Relaxed structures: GaSb/In0.25Ga0.75As0.625Sb0.375 on GaSb(001)

Each layer is strained to the substrate's lattice, and an alloy is one quasirandom cell.

Bulk In0.25Ga0.75As0.625Sb0.375, strained in its (001) plane (10 As, 12 Ga, 4 In and 6 Sb atoms), relaxed in r2SCAN+rVV10:
32
Lattice="8.6394 0 0 0 8.6394 0 0 0 11.509" pbc="T T T"
Ga 0.035 4.203 0.587
Ga 4.27 4.205 0.566
Ga 0.144 0.104 0.715
In 4.174 0.101 0.711
Sb 6.476 4.273 2.007
Sb 6.567 0.033 2.134
Sb 2.142 4.285 2.173
As 2.066 0.037 2.302
Ga 2.12 2.093 3.705
Ga 2.119 6.551 3.664
In 6.507 2.198 3.825
In 6.508 6.433 3.751
As 4.181 2.232 5.094
As 4.188 6.412 5.08
As 0.132 2.146 5.198
As 0.124 6.494 5.185
Ga 4.162 4.311 6.447
In 4.285 0.012 6.536
Ga 0.145 4.308 6.461
Ga 0.058 0.016 6.555
Sb 6.488 4.311 7.83
As 6.58 0.032 7.917
As 2.144 4.299 7.897
As 2.075 0.022 7.984
Ga 2.131 6.459 9.168
Ga 6.524 6.576 9.249
Ga 2.134 2.178 9.299
Ga 6.52 2.088 9.361
As 4.286 2.201 10.617
Sb 4.289 6.432 10.645
As 0.05 2.131 10.726
Sb 0.05 6.497 10.754

A superlattice of the two layers (15 As, 41 Ga, 7 In and 33 Sb atoms), relaxed in r2SCAN:
96
Lattice="8.6394 0 0 0 8.6394 0 0 0 35.5947" pbc="T T T"
Ga 0.066 4.329 0.806
Ga 4.242 4.33 0.758
Ga 0.045 8.625 0.792
Ga 4.263 8.625 0.791
Sb 6.465 4.327 2.227
Sb 6.473 8.629 2.254
Sb 2.167 4.329 2.374
Sb 2.155 8.626 2.362
Ga 6.472 2.166 3.768
Ga 6.471 6.471 3.786
Ga 2.159 2.154 3.856
Ga 2.159 6.482 3.88
Sb 4.337 2.159 5.34
Sb 8.615 2.162 5.335
Sb 8.613 6.476 5.35
Sb 4.338 6.478 5.355
Ga 4.329 0.003 6.866
Ga 8.626 0.003 6.865
Ga 4.328 4.315 6.868
Ga 8.628 4.315 6.868
Sb 2.161 0.001 8.381
Sb 6.476 0.002 8.395
Sb 2.159 4.317 8.383
Sb 6.478 4.316 8.397
Ga 2.163 2.159 9.914
Ga 6.476 2.157 9.914
Ga 2.163 6.478 9.91
Ga 6.476 6.48 9.909
Sb 4.326 2.163 11.443
Sb 8.634 2.154 11.428
Sb 4.326 6.475 11.439
Sb 8.634 6.485 11.424
Ga 8.623 4.32 12.934
Ga 4.339 4.319 12.978
Ga 4.327 8.638 12.959
Ga 8.634 8.638 12.958
Sb 2.139 4.318 14.438
Sb 2.161 0 14.462
Sb 6.507 4.32 14.518
Sb 6.48 8.638 14.498
Ga 6.503 2.146 16.047
Ga 2.146 2.171 15.962
Ga 2.145 6.466 15.957
Ga 6.504 6.493 16.048
Sb 4.283 2.216 17.489
Sb 4.282 6.421 17.48
Sb 0.051 2.127 17.562
Sb 0.052 6.513 17.555
Ga 0.051 4.326 19.019
Ga 4.26 4.323 19.052
Ga 0.138 8.635 19.164
In 4.181 8.633 19.165
Sb 6.491 4.33 20.447
Sb 2.132 4.327 20.636
Sb 6.569 8.631 20.588
As 2.066 8.632 20.745
Ga 2.117 2.088 22.118
In 6.511 2.208 22.216
In 6.512 6.433 22.249
Ga 2.116 6.551 22.153
As 4.187 2.232 23.504
As 0.126 2.147 23.614
As 4.187 6.413 23.552
As 0.126 6.498 23.663
Ga 0.144 4.298 24.902
Ga 4.162 4.299 24.884
Ga 0.057 0.03 24.997
In 4.286 0.026 24.976
As 2.145 4.291 26.33
Sb 6.488 4.304 26.267
As 2.073 0.03 26.421
As 6.582 0.041 26.358
Ga 2.13 6.457 27.596
Ga 2.134 2.181 27.731
Ga 6.528 6.576 27.677
Ga 6.524 2.091 27.799
As 4.285 2.199 29.04
Sb 4.29 6.433 29.067
As 0.056 2.14 29.161
Sb 0.053 6.491 29.189
Ga 0.039 4.2 30.55
Ga 4.273 4.202 30.484
Ga 0.159 0.109 30.64
In 4.166 0.103 30.64
Sb 6.458 4.263 31.95
Sb 6.574 0.042 32.03
Sb 2.17 4.281 32.112
As 2.066 0.042 32.242
Ga 2.133 6.548 33.586
In 6.485 6.456 33.644
Ga 2.135 2.098 33.655
In 6.483 2.174 33.753
As 4.196 6.497 35.02
As 4.187 2.139 35.083
As 0.116 2.164 35.114
As 0.107 6.47 35.053
